Relaxed structures from a DFT study of a Si vacancy near the interface of SiO2 on the polar faces of 4H-SiC

They can include metastable forms and reference structures, such as a clean host or a free molecule. Learned potentials proposed many of the starting structures, and made any amorphous part.

A periodic cell (C91H8O63Si119, charge +1, net moment 1 μB), relaxed in r2SCAN:
281
Lattice="11.0972 0 0 -0.4268 11.089 0 -0.8096 0.6209 25.9901" pbc="T T T"
C 4.066 4.628 0.503
C 4.936 1.631 0.645
C 3.174 7.616 0.614
C 7.971 1.031 0.73
C 0.979 5.294 0.722
C 6.164 6.855 0.69
C 8.285 9.017 0.696
C 10.86 0.102 0.755
C 1.895 2.373 0.756
C 10.024 3.042 0.778
C 7.042 3.881 0.769
C 9.191 6.058 0.811
C 0.192 8.28 0.798
C 5.311 9.808 0.779
C 2.326 10.552 0.755
Si 3.633 2.892 1.231
Si 2.761 5.846 1.164
Si 6.605 2.166 1.338
Si 5.746 5.122 1.284
Si 7.861 7.312 1.343
Si 4.883 8.076 1.321
Si 1.904 8.809 1.335
Si 7.043 10.312 1.261
Si 1.469 0.652 1.373
Si 0.615 3.57 1.375
Si 8.748 4.307 1.381
Si -0.216 6.577 1.429
Si 9.992 9.49 1.368
Si 4.042 11.035 1.355
Si 9.644 1.355 1.487
C 2.764 5.835 3.124
C 6.608 2.141 3.229
C 3.632 2.889 3.162
C 5.741 5.102 3.189
C 7.888 7.309 3.229
C 4.89 8.062 3.21
C 1.92 8.795 3.228
C 7.048 10.302 3.187
C 4.049 11.027 3.238
C 1.483 0.658 3.257
C 9.617 1.378 3.325
C 0.633 3.6 3.258
C 8.749 4.346 3.257
C -0.207 6.562 3.285
C 10.014 9.511 3.254
Si 5.324 3.376 3.833
Si 2.355 4.117 3.816
Si 7.452 5.583 3.843
Si 4.463 6.333 3.817
Si 1.511 7.062 3.845
Si 6.605 8.561 3.826
Si 6.186 0.418 3.853
Si 3.201 1.167 3.852
Si 0.226 1.886 3.913
Si 8.313 2.622 3.881
Si 10.459 4.834 3.884
Si 9.596 7.794 3.878
Si 3.622 9.297 3.858
Si 0.635 10.016 3.872
Si 8.742 10.741 3.889
C 5.33 3.369 5.738
C 2.363 4.116 5.735
C 7.459 5.583 5.739
C 4.473 6.337 5.731
C 1.512 7.063 5.748
C 6.609 8.556 5.733
C 6.19 0.406 5.752
C 3.207 1.159 5.764
C 0.223 1.886 5.793
C 8.315 2.621 5.767
C 10.461 4.838 5.768
C 9.604 7.796 5.765
C 3.628 9.294 5.76
C 0.643 10.018 5.773
C 8.745 10.744 5.776
Si 5.747 5.098 6.35
Si 7.884 7.315 6.348
Si 1.504 0.656 6.399
Si 9.6 1.386 6.378
Si 6.604 2.127 6.369
Si 3.632 2.881 6.382
Si 0.66 3.619 6.375
Si 8.745 4.351 6.364
Si 2.782 5.836 6.38
Si -0.198 6.567 6.366
Si 4.906 8.063 6.37
Si 1.93 8.787 6.386
Si 10.033 9.52 6.389
Si 7.037 10.267 6.387
Si 4.063 11.012 6.394
C 5.744 5.096 8.239
C 7.882 7.319 8.228
C 1.508 0.657 8.296
C 9.603 1.385 8.257
C 6.601 2.117 8.258
C 3.635 2.873 8.29
C 0.669 3.621 8.26
C 8.749 4.351 8.251
C 2.783 5.838 8.289
C -0.193 6.572 8.252
C 4.917 8.065 8.281
C 1.939 8.787 8.286
C 10.041 9.522 8.279
C 7.048 10.272 8.288
C 4.071 11.004 8.309
Si 10.062 3.104 8.841
Si 7.011 3.846 8.832
Si 9.179 6.108 8.825
Si 7.898 0.912 8.905
Si 4.905 1.641 8.943
Si 1.93 2.389 8.923
Si 4.051 4.596 8.915
Si 1.075 5.339 8.91
Si 6.185 6.813 8.866
Si 3.223 7.561 8.925
Si 0.231 8.289 8.897
Si 8.326 9.03 8.885
Si 2.363 10.511 8.924
Si -0.638 11.255 8.899
Si 5.364 9.781 8.952
C 10.073 3.105 10.706
C 6.998 3.834 10.69
C 9.169 6.117 10.691
C 7.909 0.938 10.817
C 1.921 2.395 10.838
C 4.047 4.592 10.832
C 1.071 5.34 10.831
C 6.181 6.795 10.759
C 0.244 8.278 10.794
C 8.344 9.009 10.779
C 2.369 10.511 10.821
C -0.646 11.259 10.796
C 4.9 1.637 10.884
C 3.248 7.566 10.853
C 5.408 9.784 10.919
Si 8.743 4.348 11.098
Si 1.493 0.657 11.412
Si 9.614 1.438 11.424
Si 5.777 5.066 11.382
Si -0.243 6.555 11.396
Si 7.86 7.288 11.357
Si 1.942 8.789 11.437
Si 10.059 9.512 11.374
Si 6.62 2.153 11.455
Si 3.61 2.883 11.507
Si 0.621 3.615 11.458
Si 2.785 5.838 11.46
Si 4.98 8.036 11.465
Si 7.184 10.302 11.507
Si 4.067 10.983 11.506
C 8.734 4.343 12.828
C 10.013 9.521 13.247
C 1.467 0.652 13.273
C 5.801 5.044 13.274
C -0.324 6.533 13.306
C 7.735 7.303 13.303
C 1.934 8.781 13.322
C 9.558 1.44 13.391
C 6.616 2.195 13.398
C 0.552 3.609 13.419
C 2.78 5.858 13.376
C 5.142 7.998 13.438
C 4.038 10.959 13.427
C 3.571 2.898 13.48
Si 8.584 10.734 13.652
Si 7.601 5.367 13.82
Si 9.537 7.809 13.822
Si 8.35 2.866 13.88
Si 10.188 4.782 13.864
Si 4.553 6.236 13.947
Si 1.408 7.075 13.916
Si 0.618 10.024 13.904
Si 3.148 1.123 13.982
Si 0.2 1.841 13.992
Si 5.324 3.393 13.988
C 6.562 7.977 13.965
Si 6.134 0.496 14.059
Si 2.232 4.177 14.065
Si 3.638 9.199 14.091
C 8.708 4.385 15.163
O 6.736 8.412 15.202
O 8.316 10.397 15.27
H 1.23 7.141 15.361
O 9.378 7.904 15.448
O 2.93 1.004 15.607
O 5.49 3.615 15.618
O 4.778 6.14 15.572
O 0.626 10.198 15.552
O 5.903 0.51 15.656
O 0.394 1.642 15.653
O 1.963 4.483 15.674
O 3.356 8.919 15.687
Si 8.233 8.927 15.937
Si 1.498 0.538 16.235
H 8.677 4.419 16.249
Si 5.152 4.892 16.56
H 10.374 1.819 17.122
Si 2.357 5.13 17.122
O 2.403 6.75 17.111
Si 6.137 0.767 17.222
Si 3.055 8.238 17.153
O 7.382 1.785 17.35
O 3.836 4.557 17.429
O 8.345 8.902 17.51
O 6.232 5.283 17.687
O 1.63 0.44 17.831
O 4.815 1.472 17.835
O 4.508 8.142 17.837
O 9.949 1.528 17.94
O 5.981 10.389 17.88
O 2.084 9.138 18.081
O 1.45 4.584 18.34
Si 8.554 2.171 18.4
O 8.681 3.795 18.512
O 8.862 6.512 18.657
Si 5.494 9.07 18.706
Si 8.258 8.004 18.873
Si 1.464 10.363 18.955
Si 4.496 2.243 19.228
O 6.671 8.061 19.162
O 2.931 2.611 19.323
Si 5.838 5.064 19.295
O 5.428 3.516 19.468
Si 8.66 5.108 19.473
O 0.039 10.064 19.626
Si 1.825 3.72 19.68
O 8.112 1.471 19.788
H 4.79 5.969 19.752
O 4.757 9.582 20.021
O 9.006 8.709 20.092
O 0.465 3.02 20.209
O 7.197 5.252 20.151
O 2.455 10.718 20.203
O 4.918 1.203 20.38
O 9.774 4.919 20.619
Si 3.998 10.801 20.737
Si 10.047 9.736 20.769
O 2.393 4.671 20.889
Si 8.632 1.197 21.291
Si -0.57 3.648 21.303
O 9.234 11.029 21.303
O 9.455 2.53 21.73
O 1.036 6.728 21.747
O -0.32 9.01 22.016
O 7.323 0.933 22.22
Si 1.621 5.277 22.188
O 4.486 10.672 22.273
O 0.363 4.262 22.5
Si 0.161 7.66 22.741
Si 5.609 11.527 23.096
O 9.951 6.799 23.199
O 2.509 5.535 23.517
O 5.227 1.585 23.858
O 1.115 7.969 24.02
O 8.842 4.455 24.098
O 4.072 3.701 24.208
O 9.783 2.025 24.307
O 5.077 5.98 24.305
O 3.929 8.165 24.257
O 6.676 8.242 24.268
O 2.412 10.121 24.337
O 8.71 10.37 24.324
O 6.161 10.649 24.32
O 0.006 11.214 24.328
O 2.615 1.582 24.365
Si 9.594 5.875 24.47
Si 3.667 5.18 24.603
Si 4.063 2.211 24.754
Si 5.32 7.505 24.809
Si 2.437 8.561 24.751
Si 7.321 9.662 24.832
Si 1.505 11.312 24.902
Si 9.641 11.616 24.879
Si 8.814 3.113 25.039
O 7.465 2.126 25.322
O -0.084 5.672 25.279
O 8.55 6.76 25.353
H 1.006 3.005 25.65
H 6.264 4.49 25.664
H -0.635 8.853 25.693
H 4.467 10.441 25.676

A periodic cell (C91H8O63Si119, charge +2), relaxed in r2SCAN:
281
Lattice="11.0972 0 0 -0.4268 11.089 0 -0.8096 0.6209 25.9901" pbc="T T T"
C 4.064 4.636 0.504
C 4.931 1.637 0.649
C 3.168 7.625 0.612
C 7.962 1.041 0.734
C 0.974 5.303 0.723
C 6.159 6.865 0.694
C 8.279 9.027 0.701
C 10.853 0.114 0.758
C 1.889 2.385 0.758
C 10.015 3.052 0.781
C 7.036 3.892 0.775
C 9.186 6.068 0.812
C 0.185 8.291 0.799
C 5.303 9.818 0.782
C 2.319 10.562 0.754
Si 3.629 2.902 1.23
Si 2.756 5.856 1.159
Si 6.597 2.178 1.341
Si 5.741 5.133 1.285
Si 7.855 7.322 1.344
Si 4.877 8.086 1.319
Si 1.899 8.82 1.331
Si 7.035 10.322 1.261
Si 1.461 0.664 1.371
Si 0.608 3.581 1.375
Si 8.741 4.319 1.383
Si -0.222 6.588 1.427
Si 9.986 9.501 1.368
Si 4.034 11.045 1.356
Si 9.636 1.366 1.487
C 2.757 5.848 3.125
C 6.599 2.157 3.236
C 3.626 2.905 3.165
C 5.735 5.116 3.195
C 7.881 7.322 3.234
C 4.883 8.075 3.213
C 1.912 8.809 3.229
C 7.039 10.315 3.19
C 4.039 11.041 3.242
C 1.474 0.673 3.258
C 9.607 1.392 3.329
C 0.625 3.614 3.261
C 8.741 4.36 3.263
C -0.215 6.576 3.288
C 10.007 9.525 3.257
Si 3.19 1.186 3.847
Si 5.317 3.394 3.837
Si 2.347 4.132 3.813
Si 7.444 5.598 3.847
Si 4.456 6.345 3.815
Si 1.505 7.076 3.841
Si 6.597 8.575 3.825
Si 6.177 0.435 3.851
Si 0.216 1.901 3.911
Si 8.304 2.637 3.881
Si 10.451 4.848 3.883
Si 9.589 7.808 3.878
Si 3.614 9.31 3.855
Si 0.627 10.031 3.869
Si 8.733 10.755 3.887
C 2.352 4.135 5.738
C 4.466 6.35 5.733
C 1.505 7.08 5.749
C 6.601 8.571 5.737
C 6.179 0.427 5.755
C 3.193 1.185 5.76
C 0.208 1.905 5.796
C 8.305 2.638 5.772
C 5.324 3.392 5.753
C 10.451 4.855 5.773
C 7.453 5.602 5.751
C 9.596 7.813 5.772
C 3.62 9.31 5.763
C 0.634 10.036 5.775
C 8.734 10.762 5.778
Si 1.492 0.678 6.391
Si 9.587 1.403 6.377
Si 6.596 2.147 6.372
Si 3.622 2.905 6.38
Si 0.649 3.636 6.374
Si 8.737 4.366 6.365
Si 5.742 5.123 6.362
Si 2.775 5.853 6.376
Si -0.204 6.584 6.361
Si 7.877 7.334 6.351
Si 4.898 8.071 6.364
Si 1.92 8.804 6.38
Si 10.022 9.539 6.385
Si 7.025 10.287 6.379
Si 4.044 11.037 6.375
C 7.884 7.342 8.246
C 1.491 0.685 8.293
C 9.584 1.401 8.266
C 6.593 2.14 8.274
C 3.627 2.906 8.297
C 0.656 3.638 8.268
C 8.742 4.363 8.26
C 5.747 5.132 8.27
C 2.78 5.856 8.292
C -0.195 6.588 8.253
C 4.907 8.072 8.281
C 1.923 8.806 8.286
C 10.026 9.546 8.284
C 7.024 10.291 8.286
C 4.041 11.039 8.284
Si 10.052 3.115 8.849
Si 7.006 3.87 8.844
Si 9.181 6.117 8.815
Si 7.881 0.924 8.911
Si 4.891 1.668 8.931
Si 1.924 2.414 8.92
Si 4.053 4.628 8.927
Si 1.077 5.355 8.906
Si 6.197 6.852 8.902
Si 3.208 7.58 8.919
Si 0.214 8.309 8.89
Si 8.309 9.059 8.881
Si 5.312 9.803 8.895
Si 2.339 10.537 8.904
Si -0.65 11.28 8.892
C 10.062 3.1 10.729
C 6.998 3.862 10.715
C 9.197 6.108 10.679
C 1.925 2.425 10.842
C 1.093 5.348 10.831
C 3.224 7.593 10.85
C 0.205 8.302 10.795
C 8.308 9.074 10.796
C 5.296 9.817 10.8
C 2.327 10.541 10.804
C -0.655 11.291 10.794
C 7.875 0.92 10.857
C 4.883 1.673 10.879
C 4.071 4.641 10.861
C 6.226 6.87 10.863
Si 8.745 4.353 11.107
Si 1.478 0.693 11.406
Si 9.593 1.421 11.44
Si 5.805 5.124 11.41
Si -0.217 6.551 11.373
Si 7.986 7.327 11.403
Si 1.907 8.819 11.416
Si 10.03 9.569 11.364
Si 6.984 10.269 11.412
Si 6.602 2.173 11.454
Si 3.614 2.928 11.507
Si 0.624 3.629 11.457
Si 2.797 5.874 11.482
Si 4.934 8.118 11.457
Si 4.009 11.027 11.464
C 8.754 4.313 12.847
C 9.973 9.537 13.246
C 1.451 0.681 13.269
C 5.848 5.145 13.32
C -0.3 6.514 13.287
C 1.864 8.815 13.3
C 6.883 10.164 13.344
C 9.565 1.401 13.441
C 6.611 2.187 13.416
C 0.576 3.627 13.423
C 2.822 5.929 13.408
C 5.049 8.22 13.432
C 3.976 11.023 13.401
C 3.583 2.957 13.49
Si 9.474 7.756 13.596
Si 8.37 2.805 13.908
Si 10.224 4.772 13.869
Si 7.627 5.177 13.927
Si 1.398 7.105 13.924
Si 0.586 10.051 13.898
Si 8.666 10.717 13.919
Si 6.083 0.47 13.998
Si 3.124 1.179 13.974
Si 0.219 1.867 14.011
Si 5.329 3.431 14.023
Si 4.612 6.407 14.005
C 6.255 8.952 13.971
Si 2.258 4.236 14.078
Si 3.507 9.293 14.066
C 8.767 4.299 15.216
O 8.983 7.708 15.157
O 6.634 8.607 15.189
H 1.182 7.198 15.364
O 0.619 10.22 15.542
O 8.595 10.387 15.531
O 6.034 0.386 15.601
O 2.931 1.024 15.598
O 5.522 3.681 15.638
O 4.839 6.23 15.614
O 0.409 1.667 15.665
O 1.96 4.505 15.681
O 3.32 8.951 15.662
Si 8.177 8.881 15.933
Si 1.505 0.551 16.244
H 8.727 4.324 16.301
Si 5.177 4.963 16.59
Si 2.359 5.152 17.132
O 2.39 6.769 17.084
Si 3.05 8.253 17.14
Si 6.199 0.677 17.184
H 10.413 1.795 17.186
O 7.424 1.714 17.316
O 3.85 4.608 17.42
O 8.404 8.657 17.463
O 6.261 5.322 17.717
O 1.644 0.441 17.833
O 4.854 1.36 17.775
O 4.512 8.14 17.8
O 6.071 10.306 17.844
O 9.973 1.454 17.974
O 2.082 9.143 18.07
Si 8.566 2.09 18.411
O 1.472 4.585 18.351
O 8.685 3.712 18.519
O 8.879 6.392 18.696
Si 5.523 9.02 18.695
Si 8.272 7.878 18.886
Si 1.462 10.356 18.96
Si 4.532 2.177 19.153
O 2.979 2.598 19.239
O 6.682 7.994 19.16
O 5.494 3.434 19.34
Si 5.869 4.999 19.313
Si 8.678 4.998 19.515
O 0.031 10.056 19.611
Si 1.87 3.684 19.667
O 8.095 1.393 19.786
H 4.804 5.86 19.813
O 4.774 9.566 19.986
O 9.041 8.622 20.062
O 0.525 2.955 20.193
O 7.215 5.149 20.194
O 2.461 10.693 20.201
O 4.932 1.168 20.335
O 9.803 4.813 20.641
Si 4.012 10.774 20.72
Si 10.052 9.672 20.753
O 2.435 4.616 20.89
Si 8.632 1.122 21.289
Si -0.515 3.55 21.305
O 9.194 10.926 21.296
O 9.513 2.421 21.708
O 1.04 6.658 21.74
O -0.284 8.96 21.984
O 7.322 0.911 22.226
Si 1.645 5.218 22.187
O 4.497 10.649 22.253
O 0.41 4.174 22.499
Si 0.183 7.614 22.728
Si 5.604 11.509 23.096
O 9.959 6.779 23.192
O 2.52 5.502 23.517
O 5.207 1.563 23.845
O 1.138 7.943 24
O 8.831 4.459 24.098
O 4.116 3.703 24.224
O 9.766 2.034 24.311
O 5.078 5.992 24.307
O 3.935 8.184 24.259
O 6.682 8.243 24.274
O 2.394 10.127 24.331
O 8.704 10.379 24.328
O 6.15 10.645 24.33
O -0.002 11.23 24.327
O 2.609 1.596 24.37
Si 9.588 5.875 24.471
Si 3.68 5.177 24.607
Si 2.437 8.566 24.744
Si 4.065 2.21 24.755
Si 5.321 7.516 24.811
Si 7.319 9.665 24.837
Si 1.497 11.324 24.899
Si 9.632 11.627 24.881
Si 8.798 3.121 25.042
O 7.447 2.139 25.326
O -0.09 5.673 25.282
O 8.552 6.767 25.354
H 1 3.018 25.653
H 6.258 4.501 25.67
H -0.644 8.864 25.693
H 4.458 10.452 25.68

A periodic cell (C91H8O63Si119, charge +2), relaxed in r2SCAN:
281
Lattice="11.0972 0 0 -0.4268 11.089 0 -0.8096 0.6209 25.9901" pbc="T T T"
C 4.061 4.634 0.503
C 4.931 1.636 0.647
C 3.168 7.622 0.614
C 7.964 1.038 0.732
C 0.974 5.3 0.722
C 6.159 6.862 0.693
C 8.279 9.024 0.697
C 10.854 0.11 0.757
C 1.889 2.38 0.757
C 10.017 3.048 0.78
C 7.035 3.888 0.772
C 9.186 6.065 0.809
C 0.185 8.287 0.799
C 5.305 9.815 0.779
C 2.32 10.558 0.754
Si 3.627 2.898 1.228
Si 2.755 5.852 1.161
Si 6.598 2.173 1.338
Si 5.74 5.129 1.283
Si 7.855 7.319 1.341
Si 4.877 8.083 1.319
Si 1.898 8.816 1.332
Si 7.036 10.319 1.26
Si 1.462 0.659 1.371
Si 0.608 3.577 1.374
Si 8.741 4.315 1.38
Si -0.222 6.583 1.427
Si 9.986 9.497 1.367
Si 4.035 11.042 1.353
Si 9.637 1.362 1.487
C 2.755 5.843 3.125
C 6.6 2.149 3.233
C 3.624 2.897 3.163
C 5.733 5.11 3.193
C 7.88 7.317 3.231
C 4.882 8.07 3.212
C 1.91 8.803 3.23
C 7.04 10.309 3.189
C 4.04 11.034 3.24
C 1.474 0.666 3.259
C 9.608 1.386 3.329
C 0.625 3.608 3.261
C 8.741 4.355 3.26
C -0.216 6.57 3.287
C 10.006 9.519 3.257
Si 6.177 0.427 3.849
Si 3.191 1.176 3.848
Si 5.315 3.385 3.831
Si 2.346 4.125 3.813
Si 7.444 5.593 3.843
Si 4.454 6.34 3.813
Si 1.502 7.071 3.843
Si 6.596 8.569 3.824
Si 0.217 1.894 3.911
Si 8.305 2.631 3.879
Si 10.451 4.843 3.882
Si 9.587 7.803 3.878
Si 3.612 9.305 3.854
Si 0.625 10.024 3.871
Si 8.732 10.749 3.888
C 5.32 3.378 5.742
C 2.352 4.126 5.737
C 7.449 5.595 5.746
C 4.462 6.344 5.731
C 6.598 8.565 5.736
C 6.179 0.416 5.755
C 3.194 1.169 5.764
C 0.211 1.897 5.796
C 8.305 2.632 5.772
C 10.451 4.849 5.772
C 1.5 7.073 5.752
C 9.593 7.806 5.771
C 3.616 9.303 5.761
C 0.63 10.027 5.779
C 8.734 10.755 5.781
Si 5.736 5.108 6.347
Si 1.492 0.667 6.395
Si 9.589 1.397 6.375
Si 6.594 2.138 6.365
Si 3.621 2.891 6.377
Si 0.65 3.629 6.373
Si 8.736 4.363 6.364
Si 2.771 5.845 6.376
Si -0.209 6.578 6.366
Si 7.873 7.327 6.35
Si 4.893 8.069 6.361
Si 1.917 8.796 6.383
Si 10.019 9.53 6.39
Si 7.025 10.277 6.381
Si 4.048 11.023 6.384
C 5.733 5.107 8.243
C 7.87 7.335 8.242
C 1.493 0.669 8.3
C 9.591 1.397 8.262
C 6.591 2.128 8.264
C 3.623 2.884 8.291
C 0.656 3.632 8.265
C 8.739 4.364 8.259
C 2.77 5.847 8.292
C -0.206 6.584 8.26
C 4.901 8.071 8.278
C 1.923 8.797 8.291
C 10.023 9.535 8.294
C 7.03 10.284 8.293
C 4.053 11.017 8.305
Si 10.051 3.116 8.843
Si 7.002 3.859 8.829
Si 9.168 6.121 8.829
Si 7.888 0.924 8.896
Si 4.893 1.653 8.933
Si 1.919 2.402 8.92
Si 4.039 4.607 8.911
Si 1.063 5.351 8.91
Si 6.171 6.824 8.864
Si 3.206 7.569 8.921
Si 0.215 8.301 8.9
Si 8.306 9.048 8.891
Si 5.336 9.787 8.924
Si 2.346 10.521 8.916
Si -0.651 11.269 8.899
C 10.062 3.115 10.716
C 6.992 3.847 10.694
C 9.155 6.135 10.701
C 7.899 0.944 10.831
C 1.912 2.408 10.841
C 4.037 4.604 10.835
C 1.058 5.354 10.836
C 6.167 6.806 10.764
C 0.22 8.297 10.807
C 8.309 9.041 10.824
C 2.349 10.522 10.82
C -0.658 11.275 10.805
C 4.892 1.647 10.883
C 3.229 7.574 10.856
C 5.36 9.786 10.89
Si 8.735 4.362 11.104
Si 1.485 0.673 11.408
Si 9.612 1.449 11.43
Si 6.611 2.17 11.438
Si 5.767 5.075 11.379
Si -0.255 6.569 11.4
Si 7.842 7.296 11.371
Si 1.926 8.8 11.438
Si 10.04 9.537 11.38
Si 7.085 10.319 11.443
Si 3.602 2.896 11.502
Si 0.615 3.63 11.459
Si 2.773 5.848 11.462
Si 4.958 8.037 11.462
Si 4.042 10.995 11.479
C 8.734 4.352 12.836
C 1.476 0.663 13.273
C 5.804 5.044 13.273
C -0.33 6.552 13.313
C 7.729 7.31 13.316
C 1.927 8.792 13.327
C 9.993 9.546 13.26
C 9.581 1.466 13.425
C 6.636 2.191 13.399
C 0.558 3.631 13.422
C 2.781 5.871 13.382
C 5.139 8.005 13.443
C 4.054 10.95 13.414
C 3.576 2.904 13.483
Si 7.6 5.378 13.828
Si 9.524 7.816 13.834
Si 8.683 10.79 13.795
Si 8.368 2.889 13.906
Si 10.19 4.801 13.871
Si 1.404 7.084 13.927
Si 0.626 10.04 13.913
Si 6.074 0.558 14.025
Si 3.149 1.136 13.982
Si 0.234 1.874 14.009
Si 5.322 3.406 13.995
Si 4.556 6.239 13.951
C 6.563 7.996 13.973
Si 2.237 4.193 14.073
Si 3.636 9.184 14.104
C 8.709 4.401 15.176
O 6.745 8.459 15.201
H 1.225 7.151 15.371
O 8.366 10.427 15.371
O 9.377 7.915 15.457
O 2.96 0.974 15.602
O 5.507 3.614 15.618
O 4.797 6.142 15.571
O 0.619 10.211 15.555
O 5.656 11.445 15.602
O 0.443 1.668 15.661
O 1.969 4.478 15.678
O 3.358 8.911 15.694
Si 8.239 8.925 15.981
Si 1.521 0.539 16.249
H 8.678 4.432 16.262
Si 5.17 4.897 16.565
Si 2.365 5.117 17.131
O 2.397 6.736 17.107
Si 6.2 0.689 17.2
H 10.453 1.87 17.192
Si 3.059 8.218 17.164
O 7.439 1.708 17.319
O 3.851 4.555 17.42
O 8.346 8.866 17.545
O 4.858 1.427 17.726
O 6.255 5.288 17.681
O 1.654 0.432 17.838
O 4.516 8.097 17.831
O 5.991 10.326 17.888
O 9.991 1.495 17.951
O 2.094 9.128 18.082
O 1.472 4.552 18.345
Si 8.584 2.129 18.396
O 8.697 3.755 18.475
O 8.877 6.469 18.654
Si 5.497 9.009 18.726
Si 8.266 7.952 18.902
Si 1.466 10.345 18.966
Si 4.542 2.188 19.141
O 6.677 8.005 19.183
O 2.987 2.588 19.276
Si 5.877 5.007 19.288
O 5.498 3.443 19.373
Si 8.693 5.055 19.459
O 0.033 10.043 19.613
Si 1.871 3.679 19.678
O 8.124 1.437 19.777
H 4.814 5.877 19.776
O 4.739 9.513 20.03
O 7.233 5.186 20.148
O 9.021 8.655 20.113
O 0.523 2.959 20.208
O 2.456 10.702 20.208
O 4.972 1.127 20.267
O 9.824 4.859 20.582
Si 4.01 10.768 20.718
Si 10.056 9.704 20.773
O 2.427 4.636 20.885
Si 8.642 1.168 21.287
Si -0.525 3.596 21.29
O 9.225 10.987 21.298
O 9.489 2.488 21.711
O 1.046 6.696 21.735
O -0.289 8.991 22.01
O 7.327 0.933 22.214
Si 1.642 5.251 22.179
O 4.489 10.691 22.255
O 0.392 4.224 22.487
Si 0.179 7.635 22.734
Si 5.613 11.531 23.093
O 9.961 6.785 23.19
O 2.518 5.523 23.51
O 5.227 1.586 23.855
O 1.13 7.947 24.013
O 8.835 4.459 24.098
O 4.087 3.704 24.215
O 9.772 2.03 24.307
O 5.078 5.986 24.308
O 3.933 8.176 24.258
O 6.679 8.243 24.272
O 2.399 10.122 24.332
O 8.707 10.376 24.325
O 6.156 10.648 24.314
O 0.001 11.225 24.327
O 2.616 1.586 24.365
Si 9.592 5.876 24.469
Si 3.672 5.181 24.603
Si 2.437 8.562 24.748
Si 4.065 2.213 24.754
Si 5.32 7.511 24.811
Si 7.319 9.665 24.832
Si 1.5 11.318 24.898
Si 9.635 11.623 24.879
Si 8.805 3.119 25.04
O 7.457 2.131 25.325
O -0.088 5.671 25.281
O 8.554 6.768 25.352
H 0.999 3.012 25.651
H 6.258 4.497 25.667
H -0.643 8.86 25.693
H 4.461 10.448 25.677
